Relaxed point defects in BiCu3S3 (P212121)

Each is one defect in a periodic cell, named by the atoms that it adds and removes. Nearby atoms may have rearranged, and its site needn't be the most stable one. Unless it was free, the lattice is the bulk crystal's, which may come from another functional.

One S vacancy (Bi8Cu24S23, charge +2), relaxed in r2SCAN:
55
Lattice="6.6593 -7.73 0 -6.6593 -7.73 0 0 0 -10.4598" pbc="T T T"
Cu -3.487 -4.297 -10.054
Cu 3.092 -4.244 -9.947
S 0.789 -1.299 -9.828
S -0.531 -13.063 -9.669
S 0.768 -9.025 -9.721
S -0.621 -5.289 -9.68
Cu -2.46 -6.634 -9.594
Cu 4.259 -6.56 -9.592
Cu 2.99 -9.388 -9.49
Cu -3.603 -9.343 -9.41
Bi -1.051 -10.28 -8.35
S 4.092 -8.131 -7.978
Bi -0.808 -2.343 -8.043
S 2.558 -11.99 -7.895
S -2.521 -8.106 -7.894
S 2.602 -4.403 -7.781
Bi 0.758 -6.254 -7.689
Bi 0.882 -13.989 -7.642
Cu -4.247 -10.5 -6.284
Cu 3.82 -5.649 -6.328
Cu -2.961 -5.512 -6.315
Cu 3.032 -10.746 -6.203
S -0.7 -12.782 -5.954
S 0.622 -1.447 -6.026
S -0.753 -5.175 -5.886
Cu -3.184 -8.191 -5.754
Cu 3.578 -8.227 -5.827
Cu 0.121 -3.372 -4.828
S -2.654 -10.207 -4.638
S 2.619 -6.554 -4.605
S -4.072 -6.475 -4.569
S 3.988 -9.999 -4.43
Cu 0.324 -13.899 -4.265
Cu -0.565 -11.28 -4.278
Cu 0.438 -6.161 -4.256
Cu -0.782 -0.972 -4.341
Cu -1.338 -8.792 -3.686
Bi -2.567 -5.286 -2.763
Bi 4.052 -5.407 -2.74
S 0.794 -3.478 -2.678
Bi -4.189 -9.209 -2.629
S 5.907 -7.252 -2.621
S 0.701 -10.996 -2.498
Bi 2.523 -9.084 -2.458
S -0.65 -7.118 -2.549
Cu -0.306 -2.429 -1.015
Cu 0.889 -12.569 -0.894
Cu 0.854 -4.837 -0.874
S -2.719 -10.357 -0.787
S 4.088 -10.332 -0.768
Cu -0.495 -10.111 -0.759
S -3.962 -6.246 -0.793
S 2.656 -6.249 -0.691
Cu -0.001 -14.977 -0.495
Cu -0.001 -7.232 -0.367

One S vacancy (Bi8Cu24S23, charge -2), loosely relaxed in r2SCAN:
55
Lattice="6.6593 -7.73 0 -6.6593 -7.73 0 0 0 -10.4598" pbc="T T T"
Cu -3.625 -4.303 -9.954
Cu 3.266 -4.278 -10.029
Cu 2.649 -8.587 -9.757
S -0.486 -5.661 -9.838
S 0.583 -1.469 -9.777
S -0.578 -13.072 -9.686
Cu -2.534 -6.56 -9.502
Cu 4.211 -6.597 -9.409
Cu -3.977 -9.753 -9.012
Bi -0.578 -9.537 -8.196
Bi 1.038 -6.943 -8.156
S 4.022 -8.317 -7.879
S -2.783 -8.131 -7.946
S 2.502 -4.122 -7.914
Bi -0.877 -2.589 -7.915
S 2.56 -12.041 -7.768
Bi 0.808 -13.987 -7.667
Cu -4.145 -10.324 -6.264
Cu -2.77 -5.355 -6.302
Cu 3.783 -4.963 -6.314
Cu 2.568 -10.628 -5.999
S 0.491 -1.501 -5.994
S -0.684 -12.955 -5.793
S 0.636 -9.376 -5.82
S -0.629 -5.353 -5.76
Cu -3.043 -8.027 -5.741
Cu 3.555 -8.252 -5.64
S 2.768 -6.357 -4.729
Cu -0.207 -3.413 -4.742
Cu 0.287 -11.296 -4.633
S -3.98 -6.371 -4.525
S -2.875 -9.962 -4.449
Cu 0.574 -6.703 -4.373
S 3.995 -10.14 -4.348
Cu -0.914 -8.888 -4.265
Cu 5.796 -8.694 -4.265
Cu 0.478 -14.098 -4.144
Bi 4.242 -5.24 -2.9
Bi -2.307 -5.301 -2.826
S 0.681 -3.375 -2.617
S -0.585 -7.394 -2.548
S 5.881 -7.279 -2.521
S 0.594 -11.129 -2.411
Bi -4.311 -9.076 -2.424
Bi 2.296 -9.132 -2.244
Cu -0.793 -9.495 -1.648
Cu 0.876 -12.806 -0.953
Cu 0.882 -4.858 -0.961
Cu -0.577 -2.57 -0.963
S 2.851 -6.079 -0.859
S -3.836 -6.167 -0.834
S -2.713 -10.12 -0.671
S 3.869 -10.213 -0.478
Cu 0.626 -7.51 -0.501
Cu -0.235 -15.087 -0.314

One S vacancy (Bi8Cu24S23, charge +1, atomic moments summing to 0.7 μB), loosely relaxed in r2SCAN:
55
Lattice="6.6593 -7.73 0 -6.6593 -7.73 0 0 0 -10.4598" pbc="T T T"
Cu -3.508 -4.289 -10.044
Cu 3.137 -4.258 -9.971
S 0.637 -9.136 -9.897
S 0.714 -1.346 -9.846
S -0.557 -12.986 -9.696
S -0.625 -5.314 -9.7
Cu -2.48 -6.646 -9.599
Cu 2.851 -9.331 -9.51
Cu 4.261 -6.532 -9.518
Cu -3.716 -9.217 -9.403
S 4.023 -8.149 -7.977
Bi -0.855 -2.331 -8.026
S 2.544 -12.001 -7.881
S -2.531 -8.105 -7.879
S 2.653 -4.348 -7.804
Bi 0.821 -13.954 -7.73
Bi -0.538 -9.81 -7.693
Bi 0.83 -6.235 -7.733
Cu -2.917 -5.556 -6.375
Cu 3.801 -5.645 -6.371
Cu -4.266 -10.435 -6.334
Cu 2.96 -10.798 -6.138
S 0.567 -1.452 -6.021
S -0.702 -12.946 -5.885
S -0.716 -5.19 -5.924
Cu 3.567 -8.225 -5.82
Cu -3.124 -8.174 -5.719
Cu 0.174 -3.414 -4.829
S -2.698 -10.204 -4.641
S -4.035 -6.454 -4.58
S 2.661 -6.53 -4.574
Cu -0.616 -11.218 -4.424
S 3.954 -9.985 -4.415
Cu 0.373 -14.097 -4.25
Cu 0.491 -6.097 -4.258
Cu -0.801 -1.018 -4.289
Cu -1.306 -8.853 -3.655
Bi -2.566 -5.27 -2.766
S 0.816 -11.115 -2.713
Bi 4.134 -5.414 -2.714
S 0.797 -3.499 -2.662
S 5.907 -7.307 -2.556
S -0.647 -7.098 -2.597
Bi -4.173 -9.249 -2.537
Bi 2.475 -9.082 -2.45
Cu -0.487 -10.243 -1.127
Cu 0.861 -12.551 -0.954
Cu -0.369 -2.497 -1.032
Cu 0.867 -4.908 -0.879
S -3.971 -6.22 -0.794
S -2.68 -10.271 -0.679
S 4.04 -10.297 -0.739
S 2.708 -6.241 -0.709
Cu -0.037 -14.936 -0.388
Cu -0.138 -7.273 -0.398

One Cu vacancy (Bi8Cu23S24, charge -1), loosely relaxed in r2SCAN:
55
Lattice="6.6593 -7.73 0 -6.6593 -7.73 0 0 0 -10.4598" pbc="T T T"
Cu -3.473 -4.389 -10.062
S 0.669 -9.19 -9.956
Cu 3.074 -4.298 -9.972
S 0.693 -1.351 -9.904
S -0.564 -12.98 -9.805
S -0.633 -5.418 -9.705
Cu -2.47 -6.786 -9.632
Cu 4.268 -6.563 -9.58
Cu -3.757 -9.323 -9.483
Cu 2.847 -8.966 -9.46
Bi -0.817 -2.348 -8.051
Bi -0.81 -10.128 -8.024
S 2.587 -11.937 -7.855
S -2.587 -8.219 -7.892
S 4.157 -8.073 -7.888
Bi 0.791 -13.848 -7.777
S 2.481 -4.27 -7.823
Bi 0.775 -6.258 -7.664
Cu -2.92 -5.183 -6.209
Cu 3.746 -5.177 -6.215
Cu -4.194 -10.535 -6.085
Cu 2.526 -10.481 -6.111
S 0.62 -9.21 -6.011
S 0.6 -1.497 -6.024
S -0.69 -12.855 -5.872
S -0.703 -5.216 -5.803
Cu -3.117 -8.231 -5.711
Cu 3.558 -8.103 -5.723
Cu 0.178 -3.411 -4.776
Cu 0.237 -11.095 -4.72
S -4.043 -6.47 -4.669
S 2.66 -6.381 -4.578
S -2.656 -10.133 -4.472
S 3.964 -10.016 -4.448
Cu 0.389 -14.068 -4.265
Cu -0.808 -8.739 -4.335
Cu -0.807 -1.01 -4.335
Cu 0.444 -6.398 -4.159
Bi 4.208 -5.382 -2.701
Bi -2.79 -5.347 -2.676
S 0.953 -11.43 -2.628
S -0.881 -7.287 -2.601
S 5.966 -7.312 -2.578
S 0.815 -3.472 -2.609
Bi 2.391 -9.304 -2.479
Bi -4.052 -9.27 -2.43
Cu -0.48 -2.614 -1.008
Cu 0.855 -4.958 -0.896
Cu -0.209 -11.036 -0.697
S -2.536 -10.395 -0.664
S -4.063 -6.333 -0.663
S 2.715 -6.271 -0.744
S 3.976 -10.257 -0.583
Cu 0.258 -14.808 -0.481
Cu -0.217 -7.357 -0.452

One Bi vacancy (Bi7Cu24S24, charge -3), relaxed in r2SCAN:
55
Lattice="6.6593 -7.73 0 -6.6593 -7.73 0 0 0 -10.4598" pbc="T T T"
Cu 3.476 -4.385 -10.077
S 0.735 -9.155 -9.852
Cu -3.628 -4.299 -9.866
S 0.675 -1.341 -9.873
S -0.832 -12.919 -9.795
Cu 4.096 -6.788 -9.669
S -0.627 -5.398 -9.715
Cu -2.533 -6.735 -9.519
Cu 2.96 -9.39 -9.398
Cu -3.782 -9.115 -9.411
Bi -0.871 -2.341 -8.013
Bi -0.465 -10.513 -7.913
S -2.359 -8.333 -7.904
S 4.061 -8.127 -7.89
S 2.54 -4.234 -7.937
S 2.249 -11.879 -7.807
Bi 0.844 -6.236 -7.729
Cu -3.052 -5.197 -6.387
Cu 3.708 -5.089 -6.259
Cu -4.134 -10.457 -6.211
Cu 2.669 -10.5 -6.111
S 0.607 -1.526 -6.015
S 0.693 -9.154 -5.929
S -0.784 -5.256 -5.92
Cu -3.082 -8.09 -5.825
Cu 3.457 -8.103 -5.729
S -0.866 -12.958 -5.422
Cu 0.139 -11.073 -4.833
Cu 0.128 -3.487 -4.846
S -3.965 -6.394 -4.642
S 2.586 -6.366 -4.606
S -2.769 -10.015 -4.453
S 4.021 -9.993 -4.425
Cu -0.896 -8.738 -4.359
Cu -0.726 -1.044 -4.278
Cu 0.542 -14.313 -4.171
Cu 0.361 -6.364 -4.245
Bi 4.327 -5.256 -2.955
Bi -2.55 -5.33 -2.727
S 0.81 -3.515 -2.676
S 0.871 -11.089 -2.638
S -0.819 -7.304 -2.588
Bi -4.276 -9.138 -2.507
S 5.876 -7.36 -2.5
Bi 2.597 -9.111 -2.409
Cu -0.484 -10.236 -1.049
Cu -0.358 -2.634 -0.989
Cu 0.76 -12.551 -0.866
S 2.707 -6.247 -0.898
Cu 0.874 -4.948 -0.883
S 4.069 -10.397 -0.676
S -2.712 -10.19 -0.721
S -4.01 -6.171 -0.717
Cu -0.122 -7.348 -0.414
Cu -0.166 -14.897 -0.25

One interstitial S atom (Bi8Cu24S25, charge -2), loosely relaxed in r2SCAN:
57
Lattice="6.6593 -7.73 0 -6.6593 -7.73 0 0 0 -10.4598" pbc="T T T"
Cu 3.462 -4.534 -10.059
S -1.075 -13.596 -9.973
Cu -3.466 -4.168 -9.761
S 0.715 -1.403 -9.823
Cu 3.751 -7.158 -9.703
S 0.424 -8.415 -9.637
S -0.482 -5.095 -9.592
Cu -3.727 -8.863 -9.488
Cu -2.366 -6.384 -9.493
S 0.94 -11.301 -9.391
Cu 2.468 -9.386 -9.433
Bi 0.894 -13.549 -8.058
Bi -1.048 -9.907 -8.041
S 3.915 -8.42 -7.882
S 2.663 -4.124 -7.927
Bi -0.81 -2.482 -7.941
S -2.7 -7.834 -7.777
Bi 1.072 -6.229 -7.736
S -3.393 -4.368 -7.445
Cu 2.445 -10.392 -6.27
Cu 3.745 -5.153 -6.279
S -0.663 -12.817 -6.071
Cu -4.182 -10.508 -6.125
S 0.555 -9.192 -6.053
Cu -2.549 -5.836 -5.991
S 0.603 -1.422 -5.982
Cu 3.55 -8.144 -5.709
S -0.394 -5.387 -5.706
Cu -3.213 -8.242 -5.628
Cu 0.254 -3.418 -4.919
Cu 0.224 -11.153 -4.806
S 2.828 -6.357 -4.606
S -2.737 -10.126 -4.414
S 3.794 -10.104 -4.414
Cu -0.87 -8.827 -4.363
S -4.052 -6.503 -4.404
Cu 0.424 -13.733 -4.345
Cu -0.973 -1.208 -4.342
Cu 0.673 -6.701 -4.144
S 6.003 -7.3 -2.837
Bi -2.498 -5.257 -2.761
S -0.87 -7.316 -2.67
Bi 4.266 -5.362 -2.66
S 0.809 -3.332 -2.684
S 0.751 -11.293 -2.606
Bi 2.355 -9.223 -2.436
Bi -4.099 -9.112 -2.407
Cu -0.473 -2.444 -1.069
S 2.515 -6.26 -0.907
Cu 0.871 -4.675 -0.882
Cu 0.859 -12.868 -0.775
Cu -0.448 -10.658 -0.766
S 3.979 -10.251 -0.658
Cu 6.427 -7.613 -0.68
S -3.839 -6.277 -0.725
Cu -0.303 -6.877 -0.594
S -2.643 -10.255 -0.515

One interstitial S atom (Bi8Cu24S25, charge -1, atomic moments summing to 0.9 μB), loosely relaxed in r2SCAN:
57
Lattice="6.6593 -7.73 0 -6.6593 -7.73 0 0 0 -10.4598" pbc="T T T"
Cu 3.467 -4.537 -10.051
S -1.115 -13.544 -9.867
S 0.428 -8.649 -9.899
S 0.734 -1.35 -9.821
Cu 3.747 -7.188 -9.688
S -0.579 -5.133 -9.651
Cu -3.377 -4.137 -9.652
Cu -2.458 -6.461 -9.595
Cu -3.687 -8.854 -9.482
S 1.015 -11.471 -9.36
Cu 2.507 -9.423 -9.401
Bi -1.005 -9.956 -8.087
Bi -0.746 -2.435 -7.95
Bi 0.912 -13.628 -7.936
S 3.921 -8.434 -7.863
S 2.596 -4.198 -7.928
S -2.597 -7.849 -7.783
Bi 0.959 -6.215 -7.758
S -3.416 -4.398 -7.372
Cu 3.707 -5.22 -6.284
Cu 2.474 -10.396 -6.202
S -0.688 -12.798 -6.051
Cu -4.152 -10.589 -6.103
S 0.578 -9.193 -6.112
Cu -2.517 -5.894 -6.004
S 0.662 -1.429 -5.975
Cu -3.261 -8.296 -5.657
Cu 3.582 -8.142 -5.669
S -0.398 -5.333 -5.706
Cu 0.228 -11.109 -4.816
Cu 0.242 -3.386 -4.837
S 2.797 -6.381 -4.577
Cu 0.42 -13.743 -4.356
S -2.693 -10.156 -4.432
S 3.885 -10.098 -4.406
Cu -0.862 -8.795 -4.435
S -4.061 -6.518 -4.444
Cu -0.904 -1.138 -4.339
Cu 0.63 -6.642 -4.116
S 6.015 -7.264 -2.793
S -0.912 -7.32 -2.683
Bi 4.235 -5.355 -2.655
Bi -2.562 -5.277 -2.744
S 0.745 -11.243 -2.61
S 0.818 -3.313 -2.644
Bi 2.411 -9.229 -2.461
Bi -4.06 -9.119 -2.43
Cu -0.46 -2.365 -1.063
Cu -0.413 -10.278 -0.908
S 2.513 -6.281 -0.884
Cu 0.874 -4.679 -0.874
Cu 0.683 -12.736 -0.789
S -3.966 -6.277 -0.769
S 4.002 -10.294 -0.666
Cu 6.412 -7.514 -0.613
Cu -0.294 -6.885 -0.596
S -2.655 -10.267 -0.519

One interstitial Cu atom (Bi8Cu25S24, charge +1), relaxed in r2SCAN:
57
Lattice="6.6593 -7.73 0 -6.6593 -7.73 0 0 0 -10.4598" pbc="T T T"
Cu -3.482 -4.273 -10.057
Cu 3.082 -4.22 -9.872
S 0.573 -9.198 -9.832
S 0.683 -1.307 -9.782
S -0.547 -13.043 -9.651
S -0.659 -5.353 -9.636
Cu -2.526 -6.68 -9.501
Cu -3.73 -9.138 -9.408
Cu 4.234 -6.489 -9.301
Cu 2.417 -9.86 -8.649
Bi -0.799 -2.394 -7.971
Bi -1.026 -10.154 -7.947
S 3.95 -8.264 -7.948
S 2.655 -11.978 -7.825
S -2.613 -8.104 -7.761
Bi 0.93 -13.992 -7.723
S 2.561 -4.37 -7.728
Bi 0.737 -6.271 -7.623
Cu 3.817 -5.632 -6.366
Cu -4.237 -10.524 -6.121
Cu 2.393 -10.452 -6.11
S 0.49 -9.262 -5.986
Cu -2.841 -4.958 -6.028
S 0.602 -1.436 -5.977
S -0.663 -13.073 -5.89
Cu 3.605 -8.182 -5.733
S -0.631 -5.215 -5.704
Cu -3.2 -8.227 -5.561
Cu 0.085 -11.232 -4.841
Cu 0.219 -3.365 -4.738
S 3.987 -10.173 -4.555
S 2.652 -6.508 -4.556
S -3.974 -6.36 -4.595
S -2.747 -10.189 -4.442
Cu -0.898 -8.866 -4.252
Cu -0.865 -1.067 -4.279
Cu 0.475 -14.078 -4.158
Cu 0.43 -6.562 -4.155
Bi 4.157 -5.366 -2.765
S 0.73 -11.302 -2.679
Bi 2.386 -9.273 -2.697
Bi -2.444 -5.402 -2.698
S 5.871 -7.322 -2.585
Bi -4.169 -9.239 -2.484
S -0.792 -7.424 -2.508
S 0.703 -3.411 -2.538
Cu 0.835 -12.739 -0.956
Cu -0.481 -10.418 -1.048
Cu -0.502 -2.328 -0.983
Cu 0.779 -4.912 -0.863
S 3.927 -10.203 -0.717
S -3.938 -6.24 -0.735
S 2.7 -6.155 -0.672
S -2.681 -10.299 -0.611
Cu -0.289 -15.026 -0.399
Cu -0.185 -7.292 -0.314
Cu 2.911 -8.291 -0.051

One interstitial Bi atom (Bi9Cu24S24, charge +3), loosely relaxed in r2SCAN:
57
Lattice="6.6593 -7.73 0 -6.6593 -7.73 0 0 0 -10.4598" pbc="T T T"
Bi 1.417 -11.688 -10.412
Cu 3.142 -4.306 -9.949
S 0.682 -1.285 -9.828
S 0.698 -8.986 -9.72
S -0.638 -5.402 -9.672
S -0.747 -13.149 -9.578
Cu -2.484 -6.768 -9.598
Cu -3.744 -9.178 -9.465
Cu 4.016 -6.717 -9.508
Cu 3.001 -9.131 -9.414
Cu -2.498 -4.176 -9.295
Bi -0.952 -10.047 -7.903
Bi -0.71 -2.292 -7.886
S -2.643 -8.111 -7.811
S 4.147 -8.126 -7.777
S 2.404 -4.165 -7.828
S 2.573 -12.057 -7.701
Bi 0.732 -14.094 -7.596
Bi 0.817 -6.22 -7.553
Cu 3.568 -5.22 -6.224
Cu 2.461 -10.509 -6.075
Cu -2.874 -5.341 -6.101
Cu -4.194 -10.533 -6.031
S 0.628 -9.174 -6.02
S -0.828 -12.908 -5.902
S 0.674 -1.357 -5.861
S -0.679 -5.208 -5.693
Cu -3.259 -8.177 -5.641
Cu 3.508 -8.183 -5.63
Cu 0.082 -11.135 -4.908
Cu 0.068 -3.303 -4.772
S 2.615 -6.439 -4.555
S 4.033 -10.132 -4.467
S -4.029 -6.406 -4.483
Cu 0.369 -14.106 -4.445
S -2.703 -10.127 -4.431
Cu -0.872 -8.806 -4.422
Cu 5.797 -8.676 -4.238
Cu 0.414 -6.577 -4.162
S 0.662 -11.069 -2.685
Bi -2.399 -5.359 -2.701
Bi 3.994 -5.234 -2.689
Bi 2.568 -9.131 -2.591
S -0.858 -7.499 -2.571
S 5.878 -7.123 -2.582
S 0.756 -3.431 -2.606
Bi -4.149 -9.208 -2.441
Cu 1.021 -13.318 -2.216
Cu -0.49 -9.677 -1.197
Cu -0.427 -2.433 -0.981
Cu 0.776 -4.836 -0.868
S -3.947 -6.37 -0.823
S 2.601 -6.237 -0.71
S -2.622 -10.308 -0.634
S 3.988 -10.35 -0.625
Cu -0.087 -7.242 -0.49
Cu -0.236 -14.966 -0.398

One interstitial Bi atom (Bi9Cu24S24, charge +2, atomic moments summing to 0.7 μB), loosely relaxed in r2SCAN:
57
Lattice="6.6593 -7.73 0 -6.6593 -7.73 0 0 0 -10.4598" pbc="T T T"
Bi 1.577 -11.646 -10.451
Cu 3.11 -4.257 -9.953
S 0.688 -8.993 -9.757
S 0.59 -1.339 -9.832
S -0.7 -13.139 -9.571
Cu -2.491 -6.74 -9.598
S -0.585 -5.454 -9.607
Cu -3.875 -9.306 -9.456
Cu 4.054 -6.662 -9.49
Cu 2.965 -9.053 -9.416
Cu -2.435 -4.137 -9.306
Bi -0.977 -10.096 -7.972
S -2.709 -8.17 -7.883
Bi -0.821 -2.284 -7.859
S 2.39 -4.101 -7.827
S 2.673 -12.168 -7.669
S 4.085 -8.08 -7.743
Bi 0.761 -14.085 -7.628
Bi 0.9 -6.223 -7.536
Cu 3.725 -5.004 -6.292
Cu 2.454 -10.504 -6.189
S 0.582 -9.218 -6.082
Cu -2.796 -5.517 -6.071
Cu -4.236 -10.449 -6.019
S -0.741 -12.934 -5.873
S 0.598 -1.353 -5.838
Cu -3.139 -8.163 -5.695
S -0.631 -5.246 -5.675
Cu 3.494 -8.154 -5.542
Cu 0.175 -11.156 -4.901
Cu 0.071 -3.321 -4.742
S 2.717 -6.27 -4.604
S 3.926 -10.148 -4.477
S -4.038 -6.497 -4.452
Cu 0.367 -14.241 -4.409
S -2.698 -10.09 -4.423
Cu -0.781 -8.814 -4.352
Cu 5.714 -8.757 -4.176
Cu 0.546 -6.567 -4.112
Bi 2.246 -8.889 -2.895
Bi -2.486 -5.281 -2.72
S 0.604 -11.14 -2.645
S -0.87 -7.378 -2.59
S 5.854 -7.185 -2.552
Bi 4.116 -5.193 -2.643
S 0.773 -3.458 -2.591
Bi -4.17 -9.199 -2.459
Cu 0.929 -13.373 -2.131
Cu -0.494 -9.679 -1.219
Cu -0.48 -2.588 -0.972
S -3.947 -6.381 -0.831
Cu 0.814 -4.866 -0.826
S -2.635 -10.274 -0.662
S 2.667 -6.193 -0.722
S 3.949 -10.371 -0.558
Cu -0.123 -7.252 -0.5
Cu -0.236 -14.965 -0.37

S in place of one Cu atom (Bi8Cu23S25, charge +1), loosely relaxed in r2SCAN:
56
Lattice="6.6593 -7.73 0 -6.6593 -7.73 0 0 0 -10.4598" pbc="T T T"
S 0.79 -9.083 -9.973
Cu -3.337 -4.584 -10.018
Cu 3.075 -4.225 -10.04
S -0.576 -13.148 -9.711
Cu -2.364 -6.909 -9.68
S -0.708 -5.32 -9.662
S 0.771 -1.339 -9.706
Cu 4.112 -6.592 -9.589
Cu 3.016 -9.046 -9.489
Cu -3.672 -9.335 -9.419
Bi -0.544 -10.162 -8.057
Bi -0.897 -2.355 -7.966
S 2.556 -12.071 -7.89
S -2.368 -8.296 -7.909
S 2.425 -4.038 -7.877
Bi 0.904 -14.077 -7.755
S 4.102 -8.051 -7.819
Bi 0.818 -6.108 -7.681
Cu -2.933 -5.394 -6.277
Cu 3.627 -4.918 -6.225
Cu 2.642 -10.728 -6.083
Cu -4.246 -10.329 -6.084
S -0.777 -12.793 -6.048
S 0.517 -1.405 -5.969
S 0.823 -9.266 -5.95
S -0.705 -5.108 -5.851
Cu 3.22 -8.24 -5.665
Cu -2.854 -8.101 -5.748
Cu 0.286 -11.188 -4.76
S 2.632 -6.286 -4.697
Cu -0.125 -3.223 -4.699
S -2.59 -10.157 -4.551
S -3.908 -6.535 -4.603
S 4.077 -10.092 -4.472
Cu 5.598 -8.348 -4.432
S -0.447 -13.931 -4.316
Cu -0.723 -8.812 -4.335
Cu 0.421 -6.287 -4.26
Bi -2.47 -5.451 -2.773
Bi 4.097 -5.439 -2.678
S 0.968 -11.302 -2.624
Bi -4.012 -9.189 -2.578
S -0.657 -7.337 -2.617
S 0.78 -3.309 -2.606
Bi 2.682 -9.246 -2.365
S 5.243 -7.815 -2.187
Cu -0.341 -10.379 -1.068
Cu -0.413 -2.195 -1.039
Cu 0.922 -12.751 -0.878
S -3.927 -6.429 -0.805
Cu 0.719 -4.643 -0.818
S -2.551 -10.31 -0.691
S 2.474 -6.166 -0.624
S 4.057 -10.435 -0.523
Cu 0.059 -7.154 -0.431
Cu -0.258 -15.133 -0.348

S in place of one Bi atom (Bi7Cu24S25, charge +1), loosely relaxed in r2SCAN:
56
Lattice="6.6593 -7.73 0 -6.6593 -7.73 0 0 0 -10.4598" pbc="T T T"
Cu -3.524 -4.318 -9.975
Cu 3.143 -4.29 -9.962
S 0.673 -9.115 -9.876
S 0.686 -1.34 -9.926
S -0.618 -5.337 -9.719
S -0.453 -13.064 -9.562
Cu -2.472 -6.651 -9.593
Cu 2.899 -9.183 -9.474
Cu -3.761 -9.029 -9.47
Cu 4.307 -6.541 -9.432
Bi -0.896 -10.021 -8.008
Bi -0.764 -2.241 -7.969
S 2.457 -12.097 -7.851
S 4.029 -8.142 -7.86
S 0.702 -13.434 -7.826
S -2.578 -8.063 -7.835
S 2.526 -4.291 -7.808
Bi 0.758 -6.239 -7.695
Cu -2.969 -5.288 -6.29
Cu 2.411 -10.602 -6.168
Cu 3.861 -5.198 -6.244
Cu -4.194 -10.534 -6.114
S 0.586 -9.271 -5.986
S -0.646 -13.042 -5.877
S -0.737 -5.196 -5.855
S 0.655 -1.416 -5.942
Cu -3.192 -8.223 -5.657
Cu 3.461 -8.218 -5.657
Cu 0.102 -11.24 -4.837
Cu 0.136 -3.377 -4.834
S -3.994 -6.419 -4.593
S 2.689 -6.373 -4.647
S -2.688 -10.14 -4.465
S 3.935 -10.137 -4.516
Cu -0.847 -8.802 -4.302
Cu 0.469 -6.354 -4.261
Cu -0.874 -1.064 -4.291
Cu 0.432 -14.145 -4.25
Bi -2.482 -5.363 -2.758
S 0.766 -11.202 -2.659
Bi 4.118 -5.323 -2.699
S 0.811 -3.547 -2.661
S -0.726 -7.306 -2.621
S 5.885 -7.275 -2.588
Bi -4.165 -9.282 -2.499
Bi 2.524 -9.263 -2.507
Cu -0.456 -10.265 -1.064
Cu -0.399 -2.681 -0.99
Cu 0.909 -12.6 -0.892
Cu 0.909 -4.986 -0.898
S -3.948 -6.246 -0.783
S 2.801 -6.254 -0.667
S -2.658 -10.263 -0.604
S 4.025 -10.312 -0.64
Cu -0.112 -14.922 -0.406
Cu -0.18 -7.298 -0.423

Cu in place of one S atom (Bi8Cu25S23, charge +1), loosely relaxed in r2SCAN:
56
Lattice="6.6593 -7.73 0 -6.6593 -7.73 0 0 0 -10.4598" pbc="T T T"
Cu 3.155 -4.312 -10.052
Cu -3.517 -4.31 -10.015
S 0.697 -1.343 -9.868
S 0.742 -9.116 -9.759
S -0.645 -13.063 -9.742
S -0.657 -5.397 -9.718
Cu -2.517 -6.724 -9.579
Cu 4.177 -6.655 -9.63
Cu 2.975 -9.097 -9.497
Cu -3.753 -9.155 -9.406
Bi -0.833 -2.39 -8.043
S 2.499 -12.023 -7.853
S 4.158 -8.095 -7.886
S 2.534 -4.275 -7.895
S -2.523 -8.167 -7.839
Bi 0.751 -13.981 -7.728
Bi 0.801 -6.248 -7.72
Bi -0.556 -9.961 -7.62
Cu -2.949 -5.377 -6.297
Cu 3.819 -5.101 -6.27
Cu -4.195 -10.504 -6.223
Cu 2.482 -10.651 -6.11
S 0.584 -1.513 -6.015
S -0.717 -5.263 -5.851
S -0.642 -12.87 -5.798
Cu 3.431 -8.259 -5.782
Cu 0.916 -8.742 -5.703
Cu -3.15 -8.17 -5.679
Cu 0.191 -11.013 -4.817
Cu 0.164 -3.447 -4.832
S 2.637 -6.429 -4.747
S -4.026 -6.424 -4.569
S -2.708 -10.175 -4.542
S 3.885 -10.085 -4.486
Cu 0.428 -6.588 -4.35
Cu -0.87 -1.086 -4.358
Cu 0.415 -14.172 -4.193
Cu -0.974 -8.874 -4.08
Bi 4.059 -5.397 -2.774
Bi -2.528 -5.335 -2.739
S 0.802 -3.503 -2.668
S 0.746 -11.057 -2.619
S 5.795 -7.36 -2.62
S -0.743 -7.271 -2.569
Bi -4.144 -9.253 -2.522
Bi 2.536 -9.156 -2.438
Cu -0.375 -2.513 -1.054
Cu 0.814 -12.613 -0.955
Cu -0.434 -10.161 -0.944
Cu 0.805 -4.906 -0.885
S -3.984 -6.211 -0.776
S 2.652 -6.248 -0.78
S 4.049 -10.302 -0.658
S -2.66 -10.258 -0.644
Cu -0.188 -15.006 -0.462
Cu -0.112 -7.363 -0.389

Cu in place of one S atom (Bi8Cu25S23, charge -1), loosely relaxed in r2SCAN:
56
Lattice="6.6593 -7.73 0 -6.6593 -7.73 0 0 0 -10.4598" pbc="T T T"
Cu 3.129 -4.342 -10.054
S 0.769 -9.057 -9.927
Cu -3.28 -4.31 -9.885
S 0.74 -1.383 -9.898
S -0.681 -13.093 -9.651
Cu 3 -9.104 -9.676
Cu 4.139 -6.693 -9.699
S -0.658 -5.341 -9.697
Cu -2.452 -6.771 -9.508
Cu -3.703 -9.234 -9.387
Bi -0.833 -2.475 -8.128
S 4.183 -8.154 -7.996
S 2.567 -4.221 -7.873
S 2.453 -12.07 -7.84
S -2.519 -8.196 -7.809
Bi 0.874 -6.305 -7.767
Bi 0.678 -14.002 -7.63
Bi -0.305 -9.724 -7.562
Cu -2.967 -5.397 -6.269
Cu 3.826 -5.083 -6.256
Cu 2.483 -10.661 -6.155
Cu -4.137 -10.422 -6.194
S -0.72 -5.218 -5.977
S 0.546 -1.556 -6.026
Cu 3.484 -8.24 -5.896
S -0.655 -12.846 -5.714
Cu -3.088 -8.095 -5.647
Cu 0.996 -8.676 -5.541
Cu 0.061 -10.89 -4.764
S 2.622 -6.453 -4.775
Cu 0.223 -3.503 -4.824
S -2.633 -10.095 -4.492
S 3.807 -10.036 -4.512
S -4.056 -6.419 -4.528
Cu 0.4 -6.346 -4.365
Cu -0.905 -1.135 -4.35
Cu 0.381 -14.226 -4.149
Cu -0.89 -8.725 -4.045
Bi 1.84 -9.208 -2.888
Bi 4.1 -5.438 -2.807
S 0.838 -3.432 -2.664
S 5.78 -7.424 -2.58
S -0.818 -7.013 -2.595
Bi -2.705 -5.108 -2.639
S 0.673 -11.532 -2.547
Bi -4.076 -9.204 -2.473
Cu -0.468 -2.516 -1.064
Cu -0.337 -10.418 -0.88
Cu 0.804 -4.867 -0.907
S 3.985 -10.386 -0.794
S 2.627 -6.241 -0.833
Cu 0.952 -12.737 -0.667
S -3.911 -6.334 -0.686
S -2.607 -10.304 -0.645
Cu -0.083 -7.279 -0.491
Cu -0.179 -15.026 -0.415
